Relaxed structures from a DFT study of these cases:
- a Ga vacancy with added 3 H near the interface of amorphous SiO2 on amorphous InGaZnO4 (model 2)
- a Ga vacancy near the interface of amorphous SiO2 on amorphous InGaZnO4 (model 2)

They can include metastable forms and reference structures, such as a clean host or a free molecule. Learned potentials proposed many of the starting structures, and made any amorphous part.

A periodic cell (Ga19H3In20O150Si35Zn20, charge +2), relaxed in r2SCAN:
247
Lattice="11 0 0 0 11 0 0 0 26.7144" pbc="T T T"
In 10.941 9.031 0.019
In 8.379 5.882 0.132
Zn 8.979 1.182 0.223
O 6.949 1.522 0.204
Zn 10.686 3.543 0.616
O 7.178 4.029 0.601
O 6.599 6.965 0.697
Zn 5.817 0.216 0.918
O 6.702 9.524 0.889
Ga 2.489 10.523 1.029
O 9.679 10.543 0.976
Zn 2.666 7.606 1.152
O 9.653 7.786 1.24
Zn 2.332 2.541 1.716
O 3.883 6.256 1.683
O 4.159 0.052 1.762
O 9.527 2.426 1.843
O 1.437 9.156 1.779
O 0.992 4.061 2.037
O 1.548 0.839 2.108
O 9.032 5.342 2.134
In 8.411 9.237 2.21
Zn 10.499 0.707 2.423
Zn 10.635 6.582 2.357
In 7.845 3.448 2.59
In 5.667 6.634 2.559
O 3.454 3.297 3.04
O 1.403 6.813 2.963
In 2.755 5.229 3.143
O 6.557 2.029 3.415
O 7.398 7.643 3.423
Ga 4.508 10.261 3.418
O 8.904 10.796 3.543
Ga 1.613 8.564 3.599
O 6.703 5.063 3.667
O 3.513 8.733 3.689
In 10.984 3.557 3.775
O 6.302 10.207 3.756
Ga 8.424 5.992 3.858
Zn 1.867 0.729 4.109
Zn 4.765 2.381 4.068
O 0.178 1.608 4.308
Ga 7.337 0.661 4.399
O 9.098 4.051 4.442
O 4.385 6.204 4.413
O 9.973 6.781 4.446
O 3.761 0.602 4.48
O 0.879 9.963 4.601
O 1.463 4.596 5.125
Zn 6.82 8.676 5.05
Zn 10.079 0.098 5.151
Ga 5.689 5.117 5.343
Ga 3.684 7.656 5.438
O 1.78 7.745 5.545
O 8.58 1.287 5.679
O 4.524 3.624 5.698
O 4.985 8.959 5.949
In 0.191 6.322 6.068
O 6.669 6.665 6.122
O 8.194 9.525 6.121
O 6.075 0.947 6.243
Ga 2.712 3.629 6.16
In 8.958 3.192 6.432
Ga 1.066 9.406 6.44
In 4.233 0.006 6.474
O 6.975 4.158 6.472
O 2.492 1.801 6.575
O 10.988 10.899 6.944
O 3.991 6.612 7.04
O 9.54 5.243 7.146
Zn 7.743 0.277 7.248
Zn 6.024 2.65 7.31
Ga 7.724 5.712 7.341
O 2.647 9.826 7.298
O 10.822 2.878 7.377
Zn 5.591 7.702 7.428
O 10.807 8.24 7.392
Ga 0.877 1.381 7.492
Ga 9.012 8.761 7.531
O 2.653 4.124 7.985
O 1.118 6.13 8.115
O 7.822 2.126 8.178
Zn 0.456 4.345 8.363
Ga 3.045 5.968 8.446
O 8.169 7.335 8.397
O 4.404 0.525 8.584
Zn 3.343 2.34 8.62
O 8.377 10.034 8.777
O 5.452 8.664 9.005
O 7.272 5.068 9.124
In 3.561 9.538 9.149
O 1.645 1.594 9.193
O 5.203 2.985 9.209
Ga 0.646 7.685 9.188
O 2.588 7.598 9.657
Ga 8.513 2.388 9.817
Ga 8.77 6.079 9.797
O 4.269 5.716 9.887
O 0.546 9.425 9.933
O 9.978 1.357 9.957
Ga 5.711 4.589 10.046
Zn 9.902 10.447 9.964
O 9.351 4.129 10.172
In 7.144 8.784 10.161
In 5.391 1.121 10.329
O 10.37 6.898 10.253
Ga 0.591 2.034 10.615
O 10.778 3.937 10.585
O 3.493 10.508 10.995
O 7.937 7.023 11.17
O 6.173 10.4 11.231
O 7.38 1.912 11.258
Ga 3.677 6.922 11.272
O 8.837 9.59 11.492
In 1.573 9.972 11.66
O 1.883 3.018 11.776
H 2.136 3.969 11.804
O 6.144 4.627 11.845
O 4.343 2.035 11.945
H 3.438 2.441 11.867
O 5.313 7.76 11.884
O 0.566 0.786 11.978
In 9.754 7.836 12.251
O 2.933 5.578 12.409
O 2.8 8.283 12.403
In 7.69 0.071 12.476
Zn 10.546 4.565 12.503
In 4.529 9.626 12.64
H 4.868 2.278 12.785
Zn 7.207 3.282 12.796
In 6.71 6.414 12.754
O 10.915 6.314 12.983
Zn 1.623 6.976 13.328
O 0.376 9.062 13.277
O 8.645 4.391 13.54
In 1.294 1.779 13.624
O 8.262 7.414 13.821
O 2.353 10.774 13.779
O 5.908 2.379 13.898
O 5.802 10.755 13.913
O 8.812 0.572 14.028
O 10.78 3.178 13.994
In 3.652 5.026 14.235
O 2.73 3.073 14.494
O 5.447 6.184 14.462
Si 1.16 9.885 14.459
Si 9.518 3.815 14.832
Si 5.704 1.093 14.871
O 0.166 0.053 15.04
O 2.364 6.432 15.181
Si 9.541 10.829 15.242
Si 8.291 7.94 15.361
O 9.222 9.252 15.35
O 4.255 1.257 15.615
O 4.177 8.239 15.615
O 1.62 8.912 15.645
O 8.531 2.868 15.669
Si 5.454 7.248 15.731
O 6.728 8.214 15.721
Si 3.403 2.579 15.9
O 10.135 4.851 15.931
O 6.713 1.064 16.127
Si 2.673 7.766 16.071
O 4.283 3.975 16.172
O 8.786 6.933 16.495
O 9.188 0.513 16.652
Si 8.091 1.687 16.685
O 2.294 2.321 17.003
O 5.321 6.275 17.017
Si 9.572 5.711 17.197
Si 4.916 4.784 17.485
O 2.647 7.602 17.655
O 6.162 3.946 17.979
O 8.591 4.834 18.125
O 8.026 2.238 18.192
O 10.687 6.314 18.193
O 0.469 0.921 18.251
Si 1.746 1.915 18.473
O 3.762 4.814 18.586
Si 7.595 3.709 18.7
O 1.281 3.263 19.218
Si 2.68 7.97 19.237
O 2.91 1.135 19.3
O 9.869 9.827 19.262
Si 10.787 0.156 19.516
O 3.127 9.496 19.491
Si 10.949 6.65 19.772
O 1.228 7.631 19.835
O 3.733 7.021 19.992
Si 3.868 5.424 20.104
O 7.48 3.763 20.299
Si 2.648 10.838 20.267
O 9.881 1.216 20.351
O 9.764 7.503 20.483
O 1.053 10.739 20.457
Si 1.266 4.03 20.647
O 0.186 5.241 20.555
Si 9.326 9.055 20.626
O 5.326 5.161 20.666
O 2.711 4.702 20.952
O 7.732 9.098 20.962
Si 6.498 4.387 21.437
O 3.332 0.044 21.704
Si 9.38 0.659 21.796
O 1.008 2.904 21.778
O 9.881 10.067 21.825
O 7.761 0.587 21.883
O 5.612 9.953 22.202
Si 7.208 10.067 22.183
O 5.807 3.199 22.285
O 7.253 5.456 22.344
O 10.015 1.599 22.938
Si 4.373 10.718 22.894
Si 0.451 2.319 23.173
O 9.553 4.997 23.44
O 8.742 7.422 23.375
O 4.945 1.065 23.586
Si 8.201 5.898 23.571
Si 5.291 2.634 23.687
O 7.79 9.772 23.673
O 1.349 1.257 24.029
O 3.699 9.821 24.059
O 3.907 3.348 24.211
O 0.455 3.523 24.238
O 0.876 6.043 24.274
Si 8.798 8.702 24.365
Si 10.727 4.922 24.518
O 6.439 2.927 24.807
O 3.195 7.319 24.768
O 10.244 9.194 24.814
O 7.521 5.689 24.992
Si 3.916 8.708 25.213
Si 2.011 6.387 25.37
O 5.517 8.466 25.365
Si 1.135 1.301 25.647
Si 3.408 3.537 25.733
O 8.079 8.263 25.783
O 2.684 4.967 25.918
O 10.198 4.945 26.078
O 10.719 1.872 26.198
O 1.427 10.829 26.24
O 2.328 2.369 26.281
Si 6.324 2.987 26.423
Si 6.635 8.314 26.498
O 1.272 7.183 26.572
O 4.703 3.213 26.709
O 3.439 9.132 26.703

A periodic cell (Ga19H3In20O150Si35Zn20, charge +2), relaxed in r2SCAN:
247
Lattice="11 0 0 0 11 0 0 0 26.7144" pbc="T T T"
In 10.94 9.043 0.007
In 8.38 5.89 0.123
Zn 8.973 1.193 0.218
O 6.945 1.53 0.206
Zn 10.683 3.55 0.61
O 7.173 4.042 0.597
O 6.604 6.977 0.692
Zn 5.815 0.225 0.926
O 6.706 9.536 0.882
Ga 2.486 10.534 1.027
O 9.68 10.554 0.963
Zn 2.656 7.618 1.153
O 9.656 7.795 1.226
Zn 2.325 2.56 1.717
O 3.882 6.278 1.684
O 4.154 0.06 1.762
O 9.517 2.438 1.83
O 1.433 9.169 1.777
O 0.986 4.08 2.027
O 1.544 0.854 2.098
O 9.03 5.36 2.124
In 8.417 9.246 2.2
Zn 10.639 6.593 2.346
Zn 10.495 0.723 2.414
In 7.842 3.469 2.585
In 5.666 6.664 2.555
O 3.451 3.321 3.031
O 1.402 6.832 2.964
In 2.758 5.253 3.151
O 6.546 2.047 3.393
O 7.397 7.67 3.419
Ga 4.498 10.287 3.428
O 8.903 10.809 3.527
Ga 1.604 8.583 3.601
O 6.697 5.091 3.658
O 3.501 8.761 3.705
In 10.986 3.583 3.772
Ga 8.422 6.017 3.847
O 6.293 10.227 3.758
Zn 1.859 0.746 4.099
Zn 4.762 2.408 4.068
O 0.174 1.63 4.294
Ga 7.337 0.681 4.37
O 9.096 4.078 4.427
O 4.377 6.244 4.416
O 9.971 6.805 4.436
O 3.75 0.632 4.478
O 0.866 9.984 4.596
Zn 10.07 0.129 5.145
O 1.459 4.625 5.114
Zn 6.812 8.7 5.057
Ga 5.681 5.155 5.335
Ga 3.679 7.695 5.451
O 8.568 1.321 5.643
O 1.768 7.772 5.556
O 4.511 3.663 5.683
O 4.974 9.001 5.969
In 0.176 6.349 6.069
O 6.652 6.715 6.114
O 8.184 9.57 6.123
O 6.055 0.994 6.241
Ga 2.7 3.654 6.155
In 8.955 3.224 6.414
O 6.969 4.208 6.448
Ga 1.053 9.44 6.439
In 4.216 0.061 6.486
O 2.497 1.826 6.584
O 10.981 10.938 6.936
O 9.525 5.277 7.139
O 3.985 6.653 7.056
Zn 7.724 0.324 7.227
Zn 6.019 2.701 7.293
O 10.836 2.924 7.343
Ga 7.709 5.754 7.328
O 2.63 9.871 7.3
Zn 5.588 7.746 7.445
O 10.789 8.282 7.397
Ga 0.871 1.416 7.497
Ga 8.993 8.81 7.542
O 2.627 4.159 7.971
O 7.849 2.188 8.111
O 1.091 6.166 8.129
Zn 0.42 4.376 8.393
Ga 3.01 5.991 8.43
O 8.148 7.376 8.38
O 4.406 0.552 8.616
Zn 3.343 2.385 8.619
O 8.349 10.085 8.784
O 5.199 3.042 9.139
O 7.213 5.134 9.117
O 5.418 8.659 9.055
In 3.552 9.602 9.145
O 1.652 1.624 9.195
Ga 0.6 7.723 9.185
O 2.562 7.655 9.648
Ga 8.519 2.433 9.758
Ga 8.713 6.131 9.791
O 9.992 1.407 9.894
O 4.178 5.707 9.922
Ga 5.665 4.612 10.043
O 0.48 9.439 9.972
Zn 9.855 10.504 10.01
O 9.31 4.182 10.158
In 7.113 8.888 10.189
O 10.319 6.938 10.25
In 5.316 1.219 10.396
O 10.741 3.993 10.549
Ga 0.584 2.047 10.614
O 3.437 10.477 11.029
O 7.39 1.962 11.165
Ga 3.646 7.026 11.197
O 7.887 7.086 11.167
O 6.109 10.471 11.292
O 8.777 9.665 11.525
H 2.724 2.81 11.672
In 1.528 9.976 11.681
O 4.161 2.245 11.765
O 1.762 3.129 11.773
O 6.123 4.657 11.849
O 5.263 7.766 11.881
O 0.499 0.774 11.972
H 2.548 4.779 11.991
In 9.689 7.879 12.228
O 2.936 5.579 12.419
O 2.761 8.245 12.427
In 7.603 0.204 12.527
Zn 10.552 4.577 12.493
H 4.673 2.297 12.586
Zn 7.208 3.301 12.726
In 4.5 9.624 12.654
In 6.675 6.446 12.75
O 10.876 6.346 12.948
Zn 1.473 7.16 13.436
O 0.395 9.056 13.36
In 1.318 1.826 13.552
O 8.612 4.376 13.578
O 6.252 1.92 13.666
O 8.236 7.416 13.826
O 2.322 10.836 13.794
O 10.755 3.159 13.946
O 8.792 0.408 14.089
O 5.731 10.472 14.089
In 3.586 5.099 14.344
O 2.697 3.159 14.515
O 5.389 6.222 14.468
Si 1.159 9.949 14.518
Si 5.758 0.92 14.845
Si 9.502 3.756 14.831
O 0.141 0.058 15.119
O 2.308 6.521 15.186
Si 9.536 10.735 15.315
O 4.293 1.325 15.444
Si 8.304 7.88 15.386
O 9.3 9.14 15.453
O 8.552 2.772 15.676
O 4.189 8.251 15.69
O 1.667 8.999 15.705
Si 5.461 7.258 15.768
O 6.753 8.188 15.773
Si 3.428 2.588 15.865
O 10.16 4.759 15.944
Si 2.677 7.821 16.124
O 6.672 1.01 16.174
O 4.321 3.973 16.171
O 8.748 6.796 16.471
O 9.137 0.411 16.717
Si 8.071 1.613 16.705
O 2.367 2.262 16.995
O 5.331 6.26 17.034
Si 9.592 5.633 17.2
Si 4.944 4.769 17.504
O 2.628 7.584 17.692
O 6.195 3.94 17.988
O 0.496 0.891 18.234
O 8.004 2.181 18.207
O 8.652 4.751 18.164
O 10.694 6.3 18.174
Si 1.777 1.879 18.458
O 3.773 4.789 18.585
Si 7.616 3.658 18.721
O 1.307 3.235 19.19
O 2.931 1.104 19.3
Si 2.674 7.947 19.277
O 9.889 9.798 19.251
Si 10.8 0.133 19.5
O 3.133 9.467 19.53
Si 10.942 6.622 19.762
O 1.221 7.602 19.863
O 3.732 6.989 20.011
Si 3.871 5.393 20.109
O 9.889 1.196 20.326
O 7.487 3.721 20.317
Si 2.655 10.823 20.283
O 0.182 5.203 20.526
O 9.752 7.475 20.466
O 1.058 10.729 20.455
Si 1.267 3.997 20.624
Si 9.327 9.034 20.613
O 5.333 5.128 20.657
O 2.709 4.67 20.945
O 7.731 9.085 20.946
Si 6.503 4.363 21.443
O 3.331 0.05 21.717
Si 9.383 0.643 21.773
O 1.005 2.87 21.752
O 9.881 10.05 21.808
O 7.764 0.578 21.852
O 5.611 9.952 22.191
Si 7.209 10.061 22.165
O 5.804 3.182 22.29
O 7.25 5.445 22.34
O 10.014 1.584 22.916
Si 4.378 10.714 22.9
Si 0.447 2.307 23.157
O 9.554 5.006 23.426
O 8.732 7.426 23.359
O 4.954 1.054 23.602
Si 8.2 5.9 23.562
Si 5.29 2.626 23.696
O 7.792 9.776 23.656
O 1.344 1.253 24.023
O 3.697 9.813 24.055
O 3.904 3.341 24.211
O 0.451 3.522 24.206
O 0.88 6.041 24.268
Si 8.797 8.705 24.351
Si 10.728 4.921 24.504
O 6.437 2.933 24.81
O 3.196 7.316 24.772
O 10.246 9.192 24.798
O 7.522 5.694 24.984
Si 3.915 8.707 25.215
Si 2.009 6.387 25.37
O 5.516 8.471 25.363
Si 1.13 1.304 25.642
Si 3.404 3.536 25.732
O 8.078 8.272 25.771
O 2.681 4.967 25.916
O 10.196 4.942 26.061
O 10.714 1.88 26.186
O 1.422 10.832 26.235
O 2.322 2.37 26.275
Si 6.32 2.994 26.426
Si 6.638 8.325 26.493
O 1.267 7.186 26.569
O 4.698 3.216 26.709
O 3.435 9.139 26.701

A periodic cell (Ga19H3In20O150Si35Zn20, charge +1, net moment 1 μB), relaxed in r2SCAN:
247
Lattice="11 0 0 0 11 0 0 0 26.7144" pbc="T T T"
In 10.947 9.038 0.044
O 3.444 9.126 0.002
In 8.375 5.87 0.138
Zn 8.988 1.184 0.239
O 6.953 1.511 0.199
Zn 10.684 3.545 0.641
O 7.19 4.018 0.599
O 6.603 6.962 0.699
O 6.724 9.525 0.898
Zn 5.835 0.217 0.952
Ga 2.5 10.525 1.043
O 9.692 10.551 0.994
Zn 2.66 7.6 1.175
O 9.662 7.8 1.262
Zn 2.33 2.55 1.733
O 3.896 6.259 1.686
O 4.173 0.043 1.773
O 9.51 2.422 1.827
O 1.438 9.163 1.785
O 1.565 0.843 2.112
O 0.985 4.056 2.058
O 9.036 5.345 2.131
In 8.423 9.254 2.244
Zn 10.504 0.728 2.447
Zn 10.64 6.581 2.371
In 7.854 3.449 2.61
In 5.673 6.652 2.572
O 1.421 6.821 2.941
O 3.496 3.319 2.999
In 2.772 5.237 3.166
O 6.562 2.032 3.426
O 7.415 7.653 3.427
Ga 4.521 10.263 3.438
Ga 1.616 8.563 3.612
O 8.902 10.831 3.559
O 6.709 5.074 3.66
O 3.518 8.739 3.686
In 0.011 3.578 3.832
O 6.317 10.22 3.766
Ga 8.433 5.994 3.865
Zn 1.877 0.727 4.125
Zn 4.767 2.397 4.073
O 0.182 1.607 4.288
O 9.105 4.06 4.448
O 4.393 6.228 4.412
O 9.997 6.764 4.448
O 3.777 0.612 4.484
Ga 7.332 0.682 4.452
O 0.884 9.972 4.598
O 1.504 4.616 5.107
Zn 6.837 8.688 5.071
Zn 10.066 0.108 5.17
Ga 5.689 5.133 5.34
Ga 3.685 7.676 5.449
O 1.779 7.752 5.533
O 8.596 1.335 5.711
O 4.52 3.645 5.678
O 4.987 8.983 5.948
In 0.18 6.322 6.11
O 6.662 6.711 6.092
O 8.23 9.565 6.095
Ga 2.717 3.638 6.182
O 6.103 0.977 6.261
Ga 1.068 9.419 6.443
In 4.249 0.033 6.491
In 8.982 3.242 6.48
O 6.973 4.198 6.451
O 2.519 1.801 6.553
O 10.998 10.922 6.934
O 3.989 6.62 7.038
O 9.495 5.278 7.169
Zn 7.783 0.361 7.297
Zn 6.06 2.7 7.327
O 10.927 2.964 7.27
Ga 7.698 5.779 7.335
O 2.659 9.83 7.285
Zn 5.582 7.717 7.434
O 10.8 8.26 7.376
Ga 0.889 1.411 7.469
Ga 9.011 8.804 7.532
O 2.679 4.127 7.997
O 1.107 6.134 8.081
O 7.863 2.238 8.238
Ga 3.02 5.997 8.446
O 8.153 7.399 8.406
Zn 0.537 4.306 8.512
O 4.445 0.508 8.595
Zn 3.365 2.33 8.644
O 8.372 10.1 8.758
O 5.428 8.647 9.023
O 7.14 5.189 9.063
O 1.696 1.504 9.154
O 5.205 2.994 9.194
Ga 0.604 7.678 9.181
In 3.543 9.539 9.154
O 2.543 7.607 9.643
Ga 8.706 6.012 9.839
O 10.018 1.446 9.871
Ga 8.57 2.53 9.902
O 4.199 5.717 9.906
O 0.48 9.418 9.928
Ga 5.658 4.618 10.033
Zn 9.889 10.538 9.974
In 7.161 8.782 10.121
O 10.318 6.879 10.221
In 5.506 1.125 10.285
O 0.306 3.911 10.437
Ga 0.671 2.019 10.581
O 9.095 4.228 10.562
O 3.428 10.459 10.999
O 7.891 7.037 11.174
O 6.154 10.356 11.22
O 7.407 1.87 11.274
Ga 3.629 6.906 11.306
O 8.833 9.604 11.457
In 1.515 9.939 11.656
O 2.111 2.821 11.803
H 2.246 3.792 11.846
O 6.088 4.62 11.827
O 0.493 0.767 11.942
O 4.44 1.888 11.932
H 3.504 2.276 11.862
O 5.25 7.722 11.949
Zn 10.358 4.59 12.148
In 9.721 7.838 12.222
O 2.893 5.533 12.419
O 2.715 8.237 12.415
In 7.658 0.028 12.488
In 4.49 9.617 12.623
H 4.952 2.188 12.757
Zn 7.186 3.287 12.759
In 6.707 6.381 12.77
O 10.813 6.248 12.93
Zn 1.533 6.877 13.294
O 0.309 9.059 13.289
In 1.216 1.801 13.582
O 8.475 4.496 13.595
O 10.67 3.234 13.783
O 8.215 7.493 13.808
O 2.307 10.772 13.754
O 5.913 2.386 13.906
O 5.783 10.75 13.911
O 8.777 0.504 14.05
In 3.628 5.008 14.233
Si 1.127 9.881 14.446
O 2.652 3.071 14.529
O 5.436 6.155 14.481
Si 9.486 3.871 14.735
Si 5.699 1.095 14.861
O 0.144 0.051 15.05
O 2.324 6.416 15.169
Si 9.526 10.802 15.269
Si 8.263 7.94 15.366
O 9.222 9.228 15.437
O 4.245 1.252 15.601
O 8.596 2.855 15.629
O 4.149 8.226 15.59
O 1.597 8.913 15.634
Si 5.425 7.237 15.728
O 6.701 8.202 15.755
Si 3.378 2.561 15.893
O 10.159 4.845 15.874
Si 2.643 7.757 16.039
O 6.712 1.089 16.118
O 4.263 3.957 16.17
O 8.749 6.881 16.46
Si 8.105 1.706 16.649
O 9.177 0.508 16.669
O 2.303 2.292 17.027
O 5.256 6.282 17.027
Si 9.586 5.688 17.145
Si 4.899 4.775 17.472
O 2.623 7.596 17.63
O 6.179 3.981 17.949
O 8.634 4.815 18.111
O 10.691 6.317 18.149
O 8.023 2.249 18.163
O 0.472 0.897 18.26
Si 1.747 1.892 18.484
O 3.766 4.764 18.599
Si 7.604 3.719 18.672
O 1.275 3.24 19.224
Si 2.667 7.953 19.209
O 2.904 1.117 19.326
O 9.858 9.813 19.263
Si 10.783 0.136 19.518
O 3.117 9.475 19.485
Si 10.938 6.637 19.733
O 1.218 7.614 19.819
O 3.722 7.001 19.96
Si 3.859 5.407 20.101
O 7.47 3.776 20.273
Si 2.64 10.809 20.274
O 9.882 1.199 20.357
O 0.168 5.229 20.522
O 9.753 7.484 20.458
O 1.044 10.71 20.464
Si 1.251 4.023 20.642
Si 9.319 9.035 20.623
O 5.309 5.163 20.693
O 2.692 4.702 20.952
O 7.728 9.078 20.972
Si 6.503 4.388 21.428
O 3.327 0.006 21.711
Si 9.384 0.639 21.801
O 0.991 2.905 21.781
O 9.878 10.044 21.826
O 7.764 0.57 21.888
O 5.616 9.938 22.216
Si 7.212 10.05 22.194
O 5.83 3.193 22.283
O 7.272 5.451 22.334
O 10.018 1.579 22.943
Si 4.374 10.707 22.902
Si 0.449 2.312 23.179
O 9.566 4.995 23.441
O 8.755 7.417 23.378
O 4.944 1.065 23.571
Si 8.213 5.892 23.569
Si 5.303 2.631 23.684
O 7.799 9.761 23.683
O 1.353 1.254 24.032
O 3.708 9.821 24.077
O 3.922 3.35 24.208
O 0.456 3.517 24.241
O 0.889 6.035 24.279
Si 8.81 8.693 24.376
Si 10.736 4.918 24.526
O 6.451 2.914 24.804
O 3.207 7.318 24.774
O 10.253 9.188 24.829
O 7.527 5.679 24.986
Si 3.926 8.706 25.232
Si 2.022 6.386 25.377
O 5.529 8.471 25.378
Si 1.146 1.302 25.655
Si 3.42 3.534 25.733
O 8.088 8.248 25.788
O 2.699 4.966 25.916
O 10.202 4.941 26.081
O 10.731 1.874 26.203
O 1.443 10.83 26.244
O 2.339 2.37 26.275
Si 6.335 2.977 26.423
Si 6.648 8.315 26.512
O 1.279 7.182 26.574
O 4.716 3.209 26.701

A periodic cell (Ga19H3In20O150Si35Zn20), relaxed in r2SCAN:
247
Lattice="11 0 0 0 11 0 0 0 26.7144" pbc="T T T"
In 8.368 5.807 0.091
O 3.47 9.111 0.062
In 10.985 9.061 0.078
O 6.984 1.469 0.198
Zn 9.024 1.198 0.259
Zn 10.72 3.558 0.644
O 7.231 3.973 0.562
O 6.631 6.92 0.706
O 6.789 9.498 0.907
Zn 5.887 0.183 0.995
O 9.74 10.581 1.014
Ga 2.535 10.542 1.107
Zn 2.663 7.597 1.217
O 9.723 7.855 1.307
O 3.938 6.28 1.702
O 4.222 0.039 1.804
O 9.539 2.441 1.812
Zn 2.36 2.572 1.766
O 1.46 9.183 1.823
O 1.022 4.086 2.047
O 9.063 5.368 2.089
O 1.626 0.868 2.17
In 8.48 9.281 2.282
Zn 10.689 6.61 2.376
Zn 10.56 0.763 2.474
In 7.894 3.472 2.614
In 5.71 6.692 2.593
O 3.546 3.361 2.994
O 1.476 6.855 2.963
In 2.827 5.273 3.206
O 6.6 2.053 3.415
O 7.459 7.683 3.439
Ga 4.568 10.292 3.488
O 6.745 5.108 3.649
O 8.941 10.873 3.57
Ga 1.643 8.606 3.657
O 3.548 8.778 3.723
In 0.059 3.638 3.834
Ga 8.484 6.021 3.845
O 6.373 10.244 3.775
Zn 4.814 2.438 4.076
Zn 1.925 0.843 4.273
O 0.18 1.663 4.277
O 9.142 4.103 4.416
O 4.431 6.28 4.426
O 10.059 6.791 4.416
O 3.861 0.658 4.51
Ga 7.372 0.723 4.473
O 0.929 10.035 4.637
O 1.542 4.657 5.124
Zn 6.89 8.728 5.111
Zn 10.089 0.147 5.189
Ga 5.726 5.183 5.343
Ga 3.732 7.74 5.472
O 1.812 7.8 5.567
O 8.646 1.415 5.702
O 4.55 3.686 5.671
O 5.027 9.053 5.983
In 0.225 6.362 6.13
O 6.667 6.803 6.081
O 8.301 9.643 6.098
Ga 2.753 3.643 6.206
O 6.169 1.033 6.264
O 2.397 1.816 6.333
O 7.029 4.274 6.41
In 4.301 0.119 6.54
In 9.048 3.32 6.488
Ga 1.109 9.501 6.479
O 9.53 5.37 7.038
O 4.027 6.671 7.042
O 0.003 10.996 6.965
Zn 7.85 0.476 7.319
Zn 6.113 2.778 7.289
Ga 7.762 5.887 7.274
O 2.697 9.921 7.3
O 10.868 8.353 7.431
Ga 0.926 1.494 7.453
O 10.916 3.035 7.473
Zn 5.611 7.781 7.489
Ga 9.067 8.912 7.561
O 2.704 4.135 8
O 8.002 2.344 8.212
O 1.087 6.158 8.152
Ga 2.99 6.036 8.388
O 8.242 7.483 8.36
O 4.484 0.582 8.627
Zn 0.579 4.344 8.756
O 8.403 10.207 8.785
O 7.13 5.378 8.967
O 1.702 1.489 9.144
Zn 3.357 2.553 9.076
O 5.303 3.118 9.052
O 5.463 8.742 9.065
Ga 0.635 7.81 9.216
In 3.579 9.684 9.19
O 2.566 7.745 9.558
Ga 8.685 6.185 9.822
Ga 8.596 2.766 9.898
Ga 5.674 4.739 9.885
O 4.121 5.751 9.862
O 0.525 9.58 9.996
Zn 9.906 10.634 9.979
In 7.122 8.998 10.248
In 5.538 1.261 10.32
O 9.956 1.553 10.29
O 9.272 4.445 10.327
O 10.339 7.054 10.27
Ga 0.702 2.08 10.565
O 0.95 3.901 10.682
O 7.348 2.109 11.144
O 3.828 2.241 11.12
O 3.482 10.441 11.114
Ga 3.601 7.024 11.169
O 7.875 7.214 11.171
O 6.193 10.554 11.389
H 3.28 1.511 11.455
O 8.856 9.796 11.517
O 6.159 4.782 11.615
H 2.365 4.796 11.693
Zn 10.55 4.745 11.825
In 1.556 10.002 11.754
O 5.188 7.758 11.916
O 1.091 1.097 12.068
O 2.722 5.52 12.255
In 9.661 7.964 12.253
O 2.585 8.115 12.334
In 7.849 0.429 12.434
H 4.219 3.051 12.617
In 6.708 6.415 12.768
In 4.445 9.56 12.789
Zn 6.596 3.365 12.881
O 10.666 6.283 12.934
Zn 1.39 6.899 13.262
O 0.253 9.149 13.336
O 4.64 3.411 13.43
O 10.213 3.508 13.591
O 6.531 1.554 13.656
O 7.882 4.735 13.713
O 9.422 0.711 13.823
In 0.461 1.882 13.841
O 8.15 7.633 13.834
O 2.529 10.362 13.823
In 3.58 4.957 14.148
O 5.621 10.258 14.315
O 5.3 6.26 14.4
Si 1.228 9.756 14.517
O 2.144 2.868 14.596
Si 9.059 4.093 14.617
Si 5.759 0.763 14.864
O 2.267 6.321 15.064
Si 9.678 10.934 15.22
O 0.352 10.995 15.2
O 4.314 1.353 15.335
O 8.94 9.531 15.345
Si 8.175 8.104 15.376
O 8.291 2.929 15.46
Si 3.205 2.427 15.737
O 4.037 8.144 15.743
O 1.435 8.699 15.708
O 9.811 4.945 15.804
Si 5.336 7.172 15.751
O 6.641 8.081 15.906
O 3.96 3.89 16.122
Si 2.545 7.585 16.068
O 6.716 0.937 16.191
O 9.316 0.794 16.519
O 8.963 7.243 16.482
Si 8.043 1.787 16.562
O 2.397 1.961 17.039
O 5.159 6.102 16.966
Si 9.373 5.817 17.101
Si 4.695 4.623 17.404
O 2.467 7.329 17.649
O 5.938 3.75 17.887
O 8.165 5.087 17.904
O 8.075 2.408 18.051
O 10.518 6.099 18.209
O 0.479 0.702 18.298
Si 1.764 1.7 18.482
Si 7.422 3.799 18.541
O 3.644 4.683 18.607
O 1.277 3.078 19.178
Si 2.537 7.787 19.202
O 9.825 9.663 19.309
O 2.881 0.961 19.406
O 2.987 9.319 19.429
Si 10.765 10.981 19.561
Si 10.828 6.459 19.765
O 1.093 7.457 19.827
O 3.603 6.892 20
Si 3.779 5.301 20.107
O 7.403 3.844 20.152
Si 2.591 10.633 20.3
O 9.857 1.06 20.372
O 0.112 5.042 20.522
O 9.668 7.328 20.513
O 1 10.556 20.536
Si 1.219 3.85 20.604
O 5.234 5.117 20.711
Si 9.277 8.895 20.674
O 2.638 4.553 20.961
O 7.688 8.969 21.028
Si 6.494 4.392 21.383
O 0.968 2.721 21.735
O 3.301 10.781 21.727
Si 9.37 0.523 21.828
O 7.749 0.474 21.912
O 9.842 9.918 21.865
Si 7.202 9.96 22.248
O 5.899 3.178 22.27
O 7.299 5.456 22.264
O 5.611 9.839 22.291
Si 4.363 10.636 22.926
O 10.014 1.464 22.965
Si 0.443 2.216 23.172
O 9.591 4.98 23.397
O 8.788 7.39 23.379
O 4.911 1.056 23.469
Si 8.229 5.864 23.525
Si 5.327 2.6 23.65
O 7.804 9.707 23.738
O 1.366 1.2 24.049
O 3.965 3.343 24.194
O 0.462 3.48 24.162
O 3.725 9.831 24.169
O 0.923 5.999 24.288
Si 8.844 8.647 24.403
Si 10.758 4.883 24.487
O 6.473 2.823 24.785
O 3.225 7.314 24.811
O 7.524 5.621 24.928
O 10.278 9.161 24.857
Si 3.95 8.691 25.296
Si 2.042 6.366 25.401
O 5.555 8.451 25.419
Si 1.182 1.287 25.674
Si 3.46 3.517 25.723
O 8.125 8.158 25.802
O 2.736 4.946 25.917
O 10.208 4.901 26.035
O 10.772 1.882 26.2
O 2.378 2.358 26.26
O 1.48 10.827 26.291
Si 6.367 2.924 26.405
Si 6.69 8.281 26.537
O 1.294 7.156 26.598
O 4.755 3.184 26.686
